Relaxed crystal structures

Hf2AgN (Cmcm), relaxed in r2SCAN:
{"group": "Cmcm", "cell": {"a": 3.208, "b": 17.282, "c": 4.516}, "sites": [["Hf", "4c", 0, 0.111, 0.25], ["Hf", "4c", 0, 0.289, 0.25], ["Ag", "4c", 0, 0.456, 0.25], ["N", "4c", 0, 0.6987, 0.25]]}
